Relaxed structures: Rb2CdF4

In Rb2CdF4, every Cd atom was replaced by Mn or Zn. Each began in the structure of Rb2CdF4, and the atoms and the lattice relaxed within its symmetry.

Rb2CdF4 (I4/mmm), relaxed in WC (GPAW):
{"group": "I4/mmm", "cell": {"a": 4.419, "c": 13.789}, "sites": [["Cd", "2a", 0, 0, 0], ["F", "4c", 0, 0.5, 0], ["F", "4e", 0, 0, 0.1595], ["Rb", "4e", 0, 0, 0.356]]}

Rb2CdF4 (I4/mmm), relaxed in rMS-RPBEl (VASP):
{"group": "I4/mmm", "cell": {"a": 4.569, "c": 14.367}, "sites": [["Cd", "2a", 0, 0, 0], ["F", "4c", 0, 0.5, 0], ["F", "4e", 0, 0, 0.1564], ["Rb", "4e", 0, 0, 0.3549]]}

Rb2CdF4 (I4/mmm), relaxed in HSE12 (our DFT code):
{"group": "I4/mmm", "cell": {"a": 4.433, "c": 13.961}, "sites": [["Cd", "2a", 0, 0, 0], ["F", "4c", 0, 0.5, 0], ["F", "4e", 0, 0, 0.1584], ["Rb", "4e", 0, 0, 0.3543]]}

Rb2CdF4 (I4/mmm), relaxed in AM05 (SIESTA):
{"group": "I4/mmm", "cell": {"a": 4.451, "c": 13.9}, "sites": [["Cd", "2a", 0, 0, 0], ["F", "4c", 0, 0.5, 0], ["F", "4e", 0, 0, 0.1594], ["Rb", "4e", 0, 0, 0.3559]]}

Rb2MnF4 (I4/mmm), spin-polarized, not the ground state, relaxed in r2SCAN+rVV10 (our DFT code):
{"group": "I4/mmm", "cell": {"a": 4.199, "c": 13.752}, "sites": [["F", "4c", 0, 0.5, 0], ["F", "4e", 0, 0, 0.153], ["Mn", "2a", 0, 0, 0], ["Rb", "4e", 0, 0, 0.3533]]}

Rb2MnF4 (I4/mmm), spin-polarized, not the ground state, relaxed in rMS-RPBEl (VASP):
{"group": "I4/mmm", "cell": {"a": 4.384, "c": 14.254}, "sites": [["F", "4c", 0, 0.5, 0], ["F", "4e", 0, 0, 0.149], ["Mn", "2a", 0, 0, 0], ["Rb", "4e", 0, 0, 0.3547]]}

Rb2MnF4 (I4/mmm), spin-polarized, not the ground state, relaxed in HSE12 (our DFT code):
{"group": "I4/mmm", "cell": {"a": 4.252, "c": 13.906}, "sites": [["F", "4c", 0, 0.5, 0], ["F", "4e", 0, 0, 0.1517], ["Mn", "2a", 0, 0, 0], ["Rb", "4e", 0, 0, 0.3533]]}

Rb2MnF4 (I4/mmm), spin-polarized, not the ground state, relaxed in AM05 (SIESTA):
{"group": "I4/mmm", "cell": {"a": 4.252, "c": 13.879}, "sites": [["F", "4c", 0, 0.5, 0], ["F", "4e", 0, 0, 0.1515], ["Mn", "2a", 0, 0, 0], ["Rb", "4e", 0, 0, 0.3544]]}

Rb2ZnF4 (I4/mmm), relaxed in WC (GPAW):
{"group": "I4/mmm", "cell": {"a": 4.139, "c": 13.594}, "sites": [["F", "4c", 0, 0.5, 0], ["F", "4e", 0, 0, 0.1476], ["Rb", "4e", 0, 0, 0.3549], ["Zn", "2a", 0, 0, 0]]}

Rb2ZnF4 (I4/mmm), relaxed in r2SCAN+rVV10 (our DFT code):
{"group": "I4/mmm", "cell": {"a": 4.102, "c": 13.583}, "sites": [["F", "4c", 0, 0.5, 0], ["F", "4e", 0, 0, 0.1479], ["Rb", "4e", 0, 0, 0.3532], ["Zn", "2a", 0, 0, 0]]}

Rb2ZnF4 (I4/mmm), relaxed in rMS-RPBEl (VASP):
{"group": "I4/mmm", "cell": {"a": 4.296, "c": 14.07}, "sites": [["F", "4c", 0, 0.5, 0], ["F", "4e", 0, 0, 0.1442], ["Rb", "4e", 0, 0, 0.3562], ["Zn", "2a", 0, 0, 0]]}

Rb2ZnF4 (I4/mmm), relaxed in HSE12 (our DFT code):
{"group": "I4/mmm", "cell": {"a": 4.155, "c": 13.748}, "sites": [["F", "4c", 0, 0.5, 0], ["F", "4e", 0, 0, 0.1462], ["Rb", "4e", 0, 0, 0.3541], ["Zn", "2a", 0, 0, 0]]}

Rb2ZnF4 (I4/mmm), held on the lattice of Rb2CdF4, relaxed in HSE06 (our DFT code):
{"group": "I4/mmm", "cell": {"a": 4.447, "c": 13.997}, "sites": [["F", "4c", 0, 0.5, 0], ["F", "4e", 0, 0, 0.1393], ["Rb", "4e", 0, 0, 0.3629], ["Zn", "2a", 0, 0, 0]]}

Rb2ZnF4 (I4/mmm), held on the lattice of Rb2CdF4, relaxed in r2SCAN (our DFT code):
{"group": "I4/mmm", "cell": {"a": 4.411, "c": 13.901}, "sites": [["F", "4c", 0, 0.5, 0], ["F", "4e", 0, 0, 0.1399], ["Rb", "4e", 0, 0, 0.3626], ["Zn", "2a", 0, 0, 0]]}

Rb2ZnF4 (I4/mmm), held on the lattice of Rb2CdF4, relaxed in r2SCAN+rVV10 (our DFT code):
{"group": "I4/mmm", "cell": {"a": 4.38, "c": 13.812}, "sites": [["F", "4c", 0, 0.5, 0], ["F", "4e", 0, 0, 0.1413], ["Rb", "4e", 0, 0, 0.3614], ["Zn", "2a", 0, 0, 0]]}

Rb2ZnF4 (I4/mmm), held on the lattice of Rb2CdF4, relaxed in rMS-RPBEl (VASP):
{"group": "I4/mmm", "cell": {"a": 4.569, "c": 14.374}, "sites": [["F", "4c", 0, 0.5, 0], ["F", "4e", 0, 0, 0.1364], ["Rb", "4e", 0, 0, 0.3657], ["Zn", "2a", 0, 0, 0]]}

Rb2ZnF4 (I4/mmm), held on the lattice of Rb2CdF4, relaxed in HSE12 (our DFT code):
{"group": "I4/mmm", "cell": {"a": 4.433, "c": 13.96}, "sites": [["F", "4c", 0, 0.5, 0], ["F", "4e", 0, 0, 0.1393], ["Rb", "4e", 0, 0, 0.3629], ["Zn", "2a", 0, 0, 0]]}

Rb2ZnF4 (I4/mmm), held on the lattice of Rb2CdF4, relaxed in AM05 (SIESTA):
{"group": "I4/mmm", "cell": {"a": 4.451, "c": 13.901}, "sites": [["F", "4c", 0, 0.5, 0], ["F", "4e", 0, 0, 0.141], ["Rb", "4e", 0, 0, 0.3636], ["Zn", "2a", 0, 0, 0]]}
